Relaxed structures from a DFT study of Ag substituting for Ni at the Σ5 (310)[001] symmetric tilt grain boundary in CsCl-type NiAl

They can include metastable forms and reference structures, such as a clean host or a free molecule. Learned potentials proposed many of the starting structures, and made any amorphous part.

A periodic cell (AgAl84Ni83), relaxed in r2SCAN with the first 24 atoms held:
168
Lattice="8.5913 0 0 0 9.056 0 0 0 26.1439" pbc="T T T"
Ni 0 1.01 0
Ni 2.864 1.01 0
Ni 5.728 1.01 0
Al 1.432 5.395 0
Al 4.296 5.395 0
Al 7.159 5.395 0
Ni 0 7.196 1.179
Ni 2.864 7.196 1.179
Ni 5.728 7.196 1.179
Al 1.432 2.71 1.275
Al 4.296 2.71 1.275
Al 7.159 2.71 1.275
Al 1.432 0.002 1.853
Al 4.296 0.002 1.853
Al 7.159 0.002 1.853
Al 1.432 0.002 24.291
Al 4.296 0.002 24.291
Al 7.159 0.002 24.291
Al 1.432 2.71 24.869
Al 4.296 2.71 24.869
Al 7.159 2.71 24.869
Ni 0 7.196 24.965
Ni 2.864 7.196 24.965
Ni 5.728 7.196 24.965
Ni 0 4.571 2.001
Ni 2.864 4.571 2.002
Ni 5.728 4.571 2.002
Al 1.432 6.338 2.909
Al 4.296 6.338 2.909
Al 7.16 6.338 2.909
Ni 0 1.766 2.96
Ni 2.863 1.767 2.961
Ni 5.728 1.767 2.961
Ni 0.001 8.169 3.732
Ni 2.864 8.17 3.732
Ni 5.729 8.17 3.733
Al 1.432 3.621 3.84
Al 4.296 3.621 3.841
Al 7.161 3.621 3.84
Al 1.43 0.887 4.724
Al 4.296 0.887 4.723
Al 7.162 0.887 4.724
Ni 0.002 5.436 4.721
Ni 2.864 5.436 4.719
Ni 5.73 5.436 4.719
Al 1.432 7.259 5.58
Al 4.297 7.258 5.579
Al 7.162 7.259 5.58
Ni 0.002 2.695 5.658
Ni 2.862 2.695 5.655
Ni 5.732 2.696 5.656
Al 1.433 4.517 6.524
Al 4.297 4.518 6.523
Al 7.161 4.517 6.524
Ni 0.002 9.048 6.519
Ni 2.863 9.047 6.51
Ni 5.732 9.047 6.51
Al 4.298 1.788 7.44
Ni 0.002 6.341 7.384
Ni 2.864 6.342 7.38
Ni 5.731 6.342 7.38
Al 1.434 1.783 7.454
Al 7.161 1.783 7.454
Ni 0.002 3.603 8.333
Ni 2.865 3.599 8.332
Ni 5.73 3.599 8.332
Al 1.435 8.151 8.311
Al 4.298 8.152 8.298
Al 7.162 8.15 8.311
Al 1.437 5.415 9.208
Al 4.298 5.411 9.204
Al 7.16 5.415 9.208
Ni 0.002 0.885 9.287
Ni 2.892 0.889 9.277
Ni 5.704 0.889 9.277
Al 1.434 2.705 10.145
Al 4.298 2.693 10.143
Al 7.163 2.705 10.145
Ni 0.004 7.254 10.093
Ni 2.886 7.264 10.066
Ni 5.713 7.264 10.066
Al 1.493 0.007 11.068
Al 7.104 0.007 11.069
Ni 2.883 4.449 11.051
Ni 5.716 4.45 11.051
Ni 0.003 4.483 11.07
Al 4.299 9.036 11.191
Al 1.485 6.31 11.78
Al 4.3 6.334 11.793
Al 7.113 6.31 11.781
Ni 0.003 1.834 11.874
Ni 2.869 1.838 11.89
Ni 5.727 1.838 11.89
Al 1.435 3.636 13.073
Al 4.3 3.648 13.073
Al 7.165 3.636 13.073
Ni 2.881 8.046 13.073
Ni 5.719 8.046 13.072
Ag 0.004 8.277 13.074
Ni 0.004 1.833 14.274
Ni 2.871 1.837 14.258
Ni 5.729 1.837 14.259
Al 1.487 6.309 14.366
Al 4.301 6.333 14.353
Al 7.115 6.31 14.366
Al 4.3 9.034 14.956
Al 1.495 0.005 15.078
Al 7.105 0.005 15.079
Ni 2.884 4.448 15.095
Ni 5.717 4.448 15.095
Ni 0.004 4.482 15.077
Al 1.435 2.704 16.002
Al 4.3 2.693 16.004
Al 7.164 2.704 16.002
Ni 0.005 7.252 16.055
Ni 2.887 7.262 16.081
Ni 5.713 7.261 16.082
Ni 0.004 0.883 16.86
Ni 2.893 0.888 16.871
Ni 5.705 0.888 16.871
Al 1.438 5.414 16.938
Al 4.299 5.41 16.942
Al 7.161 5.414 16.938
Ni 0.003 3.603 17.814
Ni 2.866 3.599 17.815
Ni 5.731 3.599 17.815
Al 1.435 8.149 17.835
Al 7.163 8.149 17.835
Al 4.299 8.15 17.848
Al 1.435 1.783 18.692
Al 4.298 1.787 18.706
Al 7.162 1.783 18.692
Ni 0.003 6.34 18.762
Ni 2.864 6.34 18.767
Ni 5.732 6.34 18.767
Al 1.434 4.517 19.622
Al 4.298 4.517 19.623
Al 7.162 4.517 19.622
Ni 0.002 9.047 19.626
Ni 2.863 9.046 19.636
Ni 5.732 9.046 19.636
Ni 0.002 2.695 20.486
Ni 2.863 2.696 20.489
Ni 5.733 2.696 20.489
Al 1.432 7.258 20.565
Al 4.297 7.257 20.567
Al 7.162 7.258 20.565
Al 1.431 0.887 21.421
Al 4.297 0.888 21.422
Al 7.162 0.887 21.421
Ni 0.002 5.436 21.424
Ni 2.864 5.435 21.425
Ni 5.729 5.435 21.425
Al 1.432 3.621 22.304
Al 4.297 3.621 22.304
Al 7.161 3.621 22.304
Ni 0.001 8.169 22.412
Ni 2.864 8.17 22.412
Ni 5.729 8.17 22.411
Ni 0 1.767 23.183
Ni 2.864 1.768 23.183
Ni 5.728 1.768 23.182
Al 1.432 6.338 23.235
Al 4.296 6.338 23.235
Al 7.16 6.338 23.235
Ni 0 4.572 24.143
Ni 2.864 4.572 24.142
Ni 5.728 4.572 24.142

A periodic cell (AgAl84Ni83), relaxed in r2SCAN with the first 24 atoms held:
168
Lattice="8.5913 0 0 0 9.056 0 0 0 26.1439" pbc="T T T"
Ni 0 1.01 0
Ni 2.864 1.01 0
Ni 5.728 1.01 0
Al 1.432 5.395 0
Al 4.296 5.395 0
Al 7.159 5.395 0
Ni 0 7.196 1.179
Ni 2.864 7.196 1.179
Ni 5.728 7.196 1.179
Al 1.432 2.71 1.275
Al 4.296 2.71 1.275
Al 7.159 2.71 1.275
Al 1.432 0.002 1.853
Al 4.296 0.002 1.853
Al 7.159 0.002 1.853
Al 1.432 0.002 24.291
Al 4.296 0.002 24.291
Al 7.159 0.002 24.291
Al 1.432 2.71 24.869
Al 4.296 2.71 24.869
Al 7.159 2.71 24.869
Ni 0 7.196 24.965
Ni 2.864 7.196 24.965
Ni 5.728 7.196 24.965
Ni 0 4.563 2.003
Ni 2.864 4.564 2.005
Ni 5.728 4.564 2.005
Al 1.432 6.325 2.905
Al 4.296 6.325 2.906
Al 7.16 6.325 2.905
Ni 0 1.755 2.959
Ni 2.864 1.756 2.96
Ni 5.727 1.756 2.961
Ni 0.002 8.152 3.731
Ni 2.866 8.152 3.73
Ni 5.728 8.152 3.73
Al 1.432 3.6 3.842
Al 4.297 3.6 3.841
Al 7.162 3.6 3.842
Al 1.434 0.862 4.718
Al 4.297 0.861 4.721
Al 7.16 0.862 4.718
Ni 0.002 5.41 4.716
Ni 2.863 5.41 4.717
Ni 5.732 5.41 4.716
Al 1.434 7.225 5.573
Al 4.298 7.228 5.572
Al 7.161 7.225 5.573
Ni 0.002 2.655 5.662
Ni 2.864 2.658 5.656
Ni 5.731 2.658 5.656
Al 1.43 4.476 6.521
Al 4.298 4.482 6.508
Al 7.166 4.476 6.521
Ni 0.002 9.002 6.493
Ni 2.861 9.007 6.503
Ni 5.734 9.007 6.503
Al 4.298 1.733 7.449
Ni 0.002 6.304 7.373
Ni 2.865 6.299 7.37
Ni 5.731 6.298 7.37
Al 1.433 1.73 7.456
Al 7.163 1.73 7.456
Ni 0.003 3.542 8.339
Ni 2.881 3.557 8.311
Ni 5.715 3.557 8.311
Al 1.435 8.105 8.303
Al 4.299 8.107 8.292
Al 7.163 8.106 8.303
Al 4.299 5.345 9.199
Al 1.434 5.361 9.198
Al 7.165 5.361 9.198
Ni 0.003 0.819 9.317
Ni 2.88 0.826 9.3
Ni 5.717 0.826 9.3
Ni 2.895 7.171 10.04
Ni 5.705 7.171 10.04
Al 1.475 2.663 10.101
Al 7.123 2.663 10.101
Ni 0.004 7.208 10.075
Al 4.299 2.646 10.153
Ni 0.004 4.41 11.044
Ni 2.866 4.407 11.072
Ni 5.734 4.406 11.072
Al 1.519 8.896 11.1
Al 7.08 8.896 11.1
Al 4.299 8.979 11.167
Al 1.445 6.274 11.781
Al 4.3 6.289 11.787
Al 7.155 6.275 11.781
Ni 2.87 1.775 11.899
Ni 5.728 1.774 11.9
Ag 0.003 1.676 12.029
Ni 0.005 7.991 12.991
Al 4.301 3.645 13.082
Al 1.469 3.739 13.139
Al 7.133 3.739 13.139
Ni 2.869 8.052 13.052
Ni 5.731 8.052 13.052
Ni 2.847 1.935 14.275
Ni 5.753 1.935 14.275
Al 1.439 6.389 14.339
Al 4.301 6.392 14.338
Al 7.162 6.389 14.339
Ni 0.004 2.006 14.432
Al 1.421 0.05 14.89
Al 7.179 0.05 14.89
Al 4.3 0.059 14.886
Ni 2.886 4.549 15.112
Ni 5.715 4.549 15.112
Ni 0.004 4.556 15.136
Al 4.3 2.76 16.008
Ni 0.004 7.324 16.028
Ni 2.868 7.345 16.018
Ni 5.733 7.345 16.018
Al 1.467 2.788 16.06
Al 7.133 2.788 16.06
Ni 0.004 0.919 16.825
Ni 2.87 0.909 16.804
Ni 5.729 0.909 16.804
Al 1.443 5.492 16.941
Al 4.299 5.497 16.938
Al 7.155 5.492 16.942
Ni 0.003 3.675 17.836
Ni 2.884 3.674 17.833
Ni 5.714 3.674 17.833
Al 1.436 8.2 17.806
Al 4.299 8.199 17.806
Al 7.162 8.2 17.806
Al 1.439 1.825 18.672
Al 4.298 1.819 18.665
Al 7.158 1.825 18.672
Ni 0.003 6.394 18.762
Ni 2.867 6.4 18.763
Ni 5.729 6.4 18.763
Ni 0.003 0.032 19.597
Ni 2.868 0.027 19.605
Ni 5.728 0.027 19.605
Al 1.438 4.566 19.628
Al 4.298 4.57 19.634
Al 7.159 4.566 19.628
Ni 0.002 2.729 20.47
Ni 2.869 2.725 20.472
Ni 5.726 2.724 20.472
Al 1.433 7.297 20.561
Al 4.297 7.296 20.563
Al 7.162 7.297 20.56
Al 1.432 0.913 21.404
Al 4.297 0.911 21.406
Al 7.161 0.912 21.404
Ni 0.001 5.466 21.43
Ni 2.864 5.468 21.434
Ni 5.73 5.468 21.434
Al 1.433 3.637 22.298
Al 4.297 3.638 22.3
Al 7.16 3.637 22.298
Ni 0.001 8.191 22.41
Ni 2.864 8.19 22.411
Ni 5.729 8.19 22.411
Ni 0 1.779 23.175
Ni 2.864 1.778 23.175
Ni 5.728 1.778 23.174
Al 1.431 6.353 23.235
Al 4.296 6.353 23.236
Al 7.161 6.353 23.235
Ni 0 4.577 24.14
Ni 2.864 4.577 24.141
Ni 5.728 4.577 24.14

A periodic cell (AgAl84Ni83), relaxed in r2SCAN with the first 24 atoms held:
168
Lattice="8.5913 0 0 0 9.056 0 0 0 26.1439" pbc="T T T"
Ni 0 1.01 0
Ni 2.864 1.01 0
Ni 5.728 1.01 0
Al 1.432 5.395 0
Al 4.296 5.395 0
Al 7.159 5.395 0
Ni 0 7.196 1.179
Ni 2.864 7.196 1.179
Ni 5.728 7.196 1.179
Al 1.432 2.71 1.275
Al 4.296 2.71 1.275
Al 7.159 2.71 1.275
Al 1.432 0.002 1.853
Al 4.296 0.002 1.853
Al 7.159 0.002 1.853
Al 1.432 0.002 24.291
Al 4.296 0.002 24.291
Al 7.159 0.002 24.291
Al 1.432 2.71 24.869
Al 4.296 2.71 24.869
Al 7.159 2.71 24.869
Ni 0 7.196 24.965
Ni 2.864 7.196 24.965
Ni 5.728 7.196 24.965
Ni 0 4.571 2.005
Ni 2.864 4.572 2.006
Ni 5.727 4.572 2.006
Al 1.432 6.34 2.91
Al 4.296 6.341 2.91
Al 7.16 6.34 2.91
Ni 0 1.772 2.964
Ni 2.864 1.77 2.962
Ni 5.728 1.77 2.962
Ni 0.001 8.174 3.731
Ni 2.863 8.177 3.73
Ni 5.731 8.177 3.73
Al 1.433 3.624 3.845
Al 4.297 3.623 3.847
Al 7.16 3.624 3.845
Al 1.43 0.894 4.726
Al 4.296 0.897 4.727
Al 7.162 0.894 4.726
Ni 0.002 5.44 4.721
Ni 2.864 5.442 4.722
Ni 5.73 5.442 4.722
Al 1.429 7.269 5.58
Al 4.297 7.274 5.567
Al 7.165 7.269 5.58
Ni 0.002 2.697 5.663
Ni 2.862 2.698 5.669
Ni 5.733 2.698 5.669
Ni 0.002 0.004 6.524
Ni 2.86 0.006 6.509
Ni 5.735 0.006 6.509
Al 1.433 4.527 6.53
Al 4.298 4.525 6.529
Al 7.163 4.527 6.53
Ni 0.002 6.359 7.392
Ni 2.876 6.369 7.364
Ni 5.719 6.369 7.364
Al 1.436 1.792 7.47
Al 4.298 1.796 7.468
Al 7.16 1.792 7.47
Ni 0.003 3.615 8.346
Ni 2.865 3.62 8.345
Ni 5.731 3.62 8.345
Al 1.432 8.175 8.322
Al 4.299 8.171 8.286
Al 7.165 8.175 8.322
Al 4.299 5.432 9.218
Al 1.472 5.474 9.18
Al 7.125 5.474 9.18
Ni 0.002 0.894 9.325
Ni 2.897 0.868 9.323
Ni 5.699 0.868 9.323
Al 1.483 2.659 10.127
Al 7.115 2.659 10.128
Ni 0.004 7.315 10.121
Ni 2.902 7.306 10.061
Ni 5.697 7.306 10.061
Al 4.299 2.726 10.161
Ni 2.869 4.492 11.085
Ni 5.731 4.491 11.086
Al 1.447 0.024 11.21
Al 4.299 0.003 11.232
Al 7.151 0.023 11.209
Ag 0.004 4.497 11.212
Al 4.3 6.364 11.803
Al 1.536 6.471 11.812
Al 7.064 6.471 11.812
Ni 0.003 1.843 11.906
Ni 2.88 1.867 11.91
Ni 5.718 1.867 11.91
Al 4.3 3.656 13.101
Ni 0.004 8.049 13.071
Ni 2.893 8.083 13.127
Ni 5.707 8.083 13.127
Al 1.507 3.58 13.208
Al 7.094 3.579 13.209
Ni 0.005 1.81 14.272
Ni 2.896 1.793 14.283
Ni 5.704 1.793 14.283
Al 1.435 6.31 14.354
Al 4.301 6.324 14.361
Al 7.167 6.31 14.354
Al 1.432 9.016 14.969
Al 4.3 9.005 15.008
Al 7.168 9.015 14.969
Ni 0.005 4.451 15.108
Ni 2.885 4.462 15.132
Ni 5.715 4.462 15.132
Al 1.441 2.677 16.008
Al 4.3 2.679 16.023
Al 7.159 2.677 16.008
Ni 0.005 7.246 16.064
Ni 2.858 7.243 16.068
Ni 5.743 7.243 16.068
Ni 0.004 0.854 16.837
Ni 2.863 0.85 16.848
Ni 5.736 0.85 16.848
Al 1.432 5.404 16.948
Al 7.166 5.404 16.948
Al 4.299 5.412 16.959
Ni 0.004 3.586 17.815
Ni 2.865 3.59 17.82
Ni 5.733 3.59 17.82
Al 1.432 8.136 17.833
Al 4.299 8.134 17.833
Al 7.167 8.136 17.833
Al 1.433 1.766 18.684
Al 4.299 1.766 18.686
Al 7.164 1.766 18.684
Ni 0.003 6.334 18.774
Ni 2.863 6.336 18.772
Ni 5.734 6.336 18.773
Al 1.433 4.508 19.624
Al 4.298 4.51 19.625
Al 7.163 4.508 19.624
Ni 0.003 9.036 19.628
Ni 2.865 9.036 19.624
Ni 5.731 9.036 19.624
Ni 0.002 2.683 20.48
Ni 2.865 2.684 20.478
Ni 5.731 2.684 20.478
Al 1.433 7.252 20.569
Al 4.297 7.252 20.568
Al 7.162 7.252 20.569
Al 1.434 0.88 21.418
Al 4.297 0.88 21.416
Al 7.16 0.88 21.417
Ni 0.002 5.429 21.428
Ni 2.865 5.43 21.428
Ni 5.729 5.43 21.428
Al 1.433 3.614 22.301
Al 4.297 3.613 22.3
Al 7.16 3.614 22.301
Ni 0.001 8.167 22.414
Ni 2.865 8.166 22.413
Ni 5.728 8.166 22.413
Ni 0 1.764 23.18
Ni 2.864 1.764 23.18
Ni 5.728 1.764 23.18
Al 1.432 6.335 23.237
Al 4.296 6.335 23.236
Al 7.16 6.335 23.237
Ni 0 4.569 24.14
Ni 2.865 4.569 24.141
Ni 5.727 4.569 24.14

A periodic cell (AgAl84Ni83), relaxed in r2SCAN with the first 24 atoms held:
168
Lattice="8.5913 0 0 0 9.056 0 0 0 26.1439" pbc="T T T"
Ni 0 1.01 0
Ni 2.864 1.01 0
Ni 5.728 1.01 0
Al 1.432 5.395 0
Al 4.296 5.395 0
Al 7.159 5.395 0
Ni 0 7.196 1.179
Ni 2.864 7.196 1.179
Ni 5.728 7.196 1.179
Al 1.432 2.71 1.275
Al 4.296 2.71 1.275
Al 7.159 2.71 1.275
Al 1.432 0.002 1.853
Al 4.296 0.002 1.853
Al 7.159 0.002 1.853
Al 1.432 0.002 24.291
Al 4.296 0.002 24.291
Al 7.159 0.002 24.291
Al 1.432 2.71 24.869
Al 4.296 2.71 24.869
Al 7.159 2.71 24.869
Ni 0 7.196 24.965
Ni 2.864 7.196 24.965
Ni 5.728 7.196 24.965
Ni 0 4.57 2.008
Ni 2.864 4.57 2.006
Ni 5.728 4.57 2.007
Al 1.432 6.339 2.909
Al 4.296 6.338 2.909
Al 7.16 6.339 2.909
Ni 0 1.769 2.961
Ni 2.859 1.771 2.959
Ni 5.732 1.771 2.959
Ni 0.001 8.172 3.731
Ni 2.862 8.173 3.729
Ni 5.731 8.173 3.729
Al 1.432 3.619 3.848
Al 4.296 3.621 3.846
Al 7.161 3.619 3.848
Al 1.429 0.894 4.727
Al 4.296 0.9 4.707
Al 7.163 0.894 4.727
Ni 0.001 5.436 4.716
Ni 2.862 5.436 4.719
Ni 5.732 5.436 4.718
Al 1.432 7.264 5.579
Al 4.297 7.26 5.573
Al 7.162 7.264 5.579
Ni 0.002 2.695 5.678
Ni 2.866 2.693 5.672
Ni 5.729 2.693 5.672
Ni 0.002 0.004 6.522
Ni 2.891 0.008 6.483
Ni 5.703 0.008 6.483
Al 1.434 4.527 6.528
Al 4.297 4.524 6.524
Al 7.16 4.527 6.528
Ni 0.002 6.355 7.39
Ni 2.874 6.358 7.381
Ni 5.72 6.358 7.381
Al 1.435 1.788 7.483
Al 4.297 1.772 7.481
Al 7.159 1.788 7.482
Ni 0.002 3.625 8.344
Ni 2.881 3.598 8.33
Ni 5.714 3.598 8.33
Al 1.494 8.198 8.255
Al 4.298 8.174 8.333
Al 7.102 8.198 8.255
Al 1.485 5.391 9.203
Al 7.112 5.391 9.203
Al 4.298 5.453 9.215
Ni 0.002 0.91 9.349
Ni 2.857 0.877 9.369
Ni 5.737 0.877 9.369
Al 4.298 2.72 10.126
Ni 2.867 7.314 10.123
Ni 5.731 7.314 10.123
Al 1.439 2.728 10.159
Al 7.157 2.728 10.159
Ag 0.004 7.353 10.158
Ni 0.003 4.498 11.077
Ni 2.893 4.493 11.057
Ni 5.704 4.493 11.057
Al 4.298 0.02 11.269
Al 1.5 0.094 11.37
Al 7.098 0.093 11.37
Al 4.299 6.364 11.81
Ni 0.003 1.918 11.904
Ni 2.909 1.944 11.903
Ni 5.688 1.944 11.903
Al 1.523 6.295 11.889
Al 7.075 6.294 11.889
Al 1.438 3.658 13.098
Al 4.3 3.684 13.109
Al 7.162 3.659 13.098
Ni 0.004 8.021 13.126
Ni 2.884 8.025 13.14
Ni 5.716 8.025 13.14
Ni 0.005 1.82 14.264
Ni 2.869 1.817 14.261
Ni 5.732 1.817 14.261
Al 1.43 6.32 14.406
Al 4.301 6.314 14.375
Al 7.172 6.32 14.406
Al 1.437 9.025 14.972
Al 4.3 9.024 14.979
Al 7.164 9.025 14.973
Ni 0.005 4.447 15.117
Ni 2.869 4.453 15.113
Ni 5.732 4.453 15.113
Al 1.438 2.681 16.002
Al 4.3 2.681 16.001
Al 7.162 2.681 16.002
Ni 0.004 7.267 16.084
Ni 2.873 7.258 16.08
Ni 5.727 7.258 16.08
Ni 0.004 0.859 16.839
Ni 2.868 0.86 16.839
Ni 5.732 0.86 16.839
Al 1.436 5.406 16.956
Al 4.299 5.407 16.952
Al 7.163 5.406 16.956
Ni 0.004 3.583 17.814
Ni 2.868 3.586 17.814
Ni 5.73 3.586 17.814
Al 1.438 8.144 17.841
Al 4.299 8.144 17.842
Al 7.161 8.144 17.841
Al 1.435 1.768 18.684
Al 4.299 1.768 18.684
Al 7.162 1.768 18.684
Ni 0.003 6.339 18.774
Ni 2.867 6.337 18.776
Ni 5.73 6.337 18.776
Al 1.434 4.508 19.622
Al 4.298 4.508 19.622
Al 7.162 4.508 19.622
Ni 0.003 9.04 19.634
Ni 2.866 9.04 19.634
Ni 5.73 9.04 19.635
Ni 0.002 2.684 20.479
Ni 2.866 2.684 20.479
Ni 5.73 2.684 20.479
Al 1.434 7.253 20.571
Al 4.298 7.253 20.571
Al 7.161 7.253 20.57
Al 1.433 0.882 21.421
Al 4.297 0.883 21.421
Al 7.161 0.882 21.421
Ni 0.002 5.429 21.427
Ni 2.865 5.429 21.427
Ni 5.729 5.429 21.427
Al 1.433 3.614 22.3
Al 4.297 3.615 22.3
Al 7.161 3.614 22.3
Ni 0.001 8.167 22.414
Ni 2.865 8.167 22.415
Ni 5.728 8.167 22.415
Ni 0 1.765 23.181
Ni 2.864 1.766 23.182
Ni 5.728 1.766 23.181
Al 1.433 6.335 23.236
Al 4.296 6.335 23.236
Al 7.16 6.335 23.236
Ni 0 4.569 24.139
Ni 2.864 4.569 24.14
Ni 5.728 4.569 24.14

A slab (AgAl84Ni83, net moment 0.4 μB), relaxed in r2SCAN with the first 24 atoms held:
168
Lattice="8.5913 0 0 0 9.056 0 0 0 38.56" pbc="T T F"
Al 1.433 8.987 15.665
Al 4.297 8.987 15.665
Al 7.16 8.987 15.665
Al 1.433 2.622 16.239
Al 4.297 2.622 16.239
Al 7.16 2.622 16.239
Ni 0.001 7.125 16.329
Ni 2.865 7.125 16.329
Ni 5.728 7.125 16.329
Ni 0.001 0.925 17.533
Ni 2.865 0.925 17.533
Ni 5.728 0.925 17.533
Al 1.433 5.325 17.505
Al 4.297 5.325 17.505
Al 7.16 5.325 17.505
Ni 0.001 7.131 18.692
Ni 2.865 7.131 18.692
Ni 5.728 7.131 18.692
Al 1.433 2.632 18.786
Al 4.297 2.632 18.786
Al 7.16 2.632 18.786
Al 1.433 8.985 19.389
Al 4.297 8.985 19.389
Al 7.16 8.985 19.389
Al 1.434 8.825 6.5
Al 4.298 8.825 6.5
Al 7.162 8.825 6.5
Ni 0.002 4.574 6.643
Ni 2.865 4.574 6.643
Ni 5.729 4.574 6.643
Al 1.434 2.725 7.248
Al 4.298 2.725 7.248
Al 7.161 2.725 7.248
Ni 0.002 7.136 7.399
Ni 2.866 7.136 7.399
Ni 5.73 7.136 7.399
Ni 0.002 0.877 8.125
Ni 2.866 0.877 8.125
Ni 5.73 0.877 8.125
Al 1.434 5.374 8.339
Al 4.298 5.374 8.339
Al 7.161 5.374 8.339
Ni 0.002 3.506 9.209
Ni 2.866 3.506 9.208
Ni 5.73 3.506 9.208
Al 1.434 8.079 9.167
Al 4.298 8.079 9.167
Al 7.162 8.079 9.167
Al 1.434 1.692 10.019
Al 4.298 1.692 10.019
Al 7.162 1.692 10.019
Ni 0.002 6.283 10.15
Ni 2.866 6.283 10.15
Ni 5.729 6.283 10.15
Al 1.434 4.436 10.986
Al 4.298 4.436 10.986
Al 7.161 4.436 10.986
Ni 0.002 8.957 10.995
Ni 2.866 8.957 10.995
Ni 5.729 8.957 10.995
Ni 0.002 2.599 11.844
Ni 2.866 2.598 11.845
Ni 5.73 2.598 11.845
Al 1.434 7.179 11.937
Al 4.297 7.179 11.937
Al 7.161 7.179 11.937
Al 1.433 0.805 12.777
Al 4.297 0.805 12.777
Al 7.161 0.805 12.777
Ni 0.002 5.354 12.795
Ni 2.865 5.354 12.795
Ni 5.729 5.354 12.795
Al 1.434 3.539 13.663
Al 4.297 3.539 13.663
Al 7.161 3.539 13.663
Ni 0.002 8.096 13.777
Ni 2.866 8.096 13.777
Ni 5.729 8.096 13.777
Ni 0.001 1.692 14.533
Ni 2.865 1.693 14.533
Ni 5.729 1.693 14.532
Al 1.433 6.258 14.605
Al 4.297 6.258 14.605
Al 7.161 6.258 14.605
Ni 0.001 4.486 15.504
Ni 2.865 4.486 15.504
Ni 5.729 4.486 15.504
Ni 0.002 4.507 19.499
Ni 2.866 4.507 19.498
Ni 5.729 4.507 19.498
Al 1.433 6.271 20.427
Al 4.297 6.271 20.427
Al 7.161 6.271 20.427
Ni 0.001 1.698 20.488
Ni 2.865 1.698 20.489
Ni 5.728 1.698 20.489
Al 1.434 3.563 21.344
Al 4.297 3.564 21.345
Al 7.161 3.563 21.344
Ni 0.002 8.091 21.274
Ni 2.865 8.091 21.277
Ni 5.729 8.091 21.277
Ni 0.002 5.371 22.231
Ni 2.865 5.373 22.234
Ni 5.73 5.373 22.234
Al 1.433 0.813 22.256
Al 4.297 0.814 22.256
Al 7.162 0.813 22.256
Ni 0.003 2.646 23.145
Ni 2.867 2.646 23.148
Ni 5.729 2.647 23.148
Al 1.432 7.182 23.133
Al 4.298 7.18 23.133
Al 7.164 7.182 23.133
Al 1.434 4.466 24.046
Al 4.298 4.466 24.047
Al 7.162 4.466 24.046
Ni 0.003 8.978 24.072
Ni 2.868 8.974 24.063
Ni 5.729 8.974 24.064
Al 1.437 1.746 24.941
Al 4.299 1.746 24.945
Al 7.161 1.746 24.941
Ni 0.003 6.261 24.966
Ni 2.864 6.265 24.964
Ni 5.733 6.265 24.964
Ni 0.003 3.56 25.844
Ni 2.866 3.562 25.848
Ni 5.732 3.562 25.847
Al 1.434 8.068 25.866
Al 4.299 8.069 25.867
Al 7.164 8.068 25.866
Ni 0.003 0.862 26.736
Ni 2.866 0.858 26.741
Ni 5.732 0.859 26.741
Al 1.428 5.347 26.808
Al 7.17 5.347 26.808
Al 4.299 5.351 26.794
Al 1.437 2.685 27.657
Al 4.3 2.681 27.661
Al 7.162 2.685 27.657
Ni 0.004 7.143 27.681
Ni 2.863 7.139 27.668
Ni 5.736 7.139 27.668
Al 1.435 8.983 28.518
Al 4.299 8.985 28.518
Al 7.164 8.983 28.518
Ni 0.004 4.452 28.734
Ni 2.872 4.476 28.672
Ni 5.727 4.476 28.672
Ni 0.003 1.727 29.358
Ni 2.86 1.726 29.382
Ni 5.739 1.726 29.383
Al 1.429 6.295 29.592
Al 4.299 6.293 29.573
Al 7.17 6.295 29.592
Ni 2.869 8.132 30.228
Ni 5.729 8.132 30.228
Ni 0.004 8.172 30.254
Al 1.467 3.488 30.446
Al 4.3 3.508 30.434
Al 7.132 3.488 30.446
Al 1.464 0.743 31.279
Al 4.3 0.713 31.286
Al 7.135 0.743 31.279
Ni 2.918 2.475 32.058
Ni 5.681 2.475 32.058
Ag 0.004 2.602 32.469
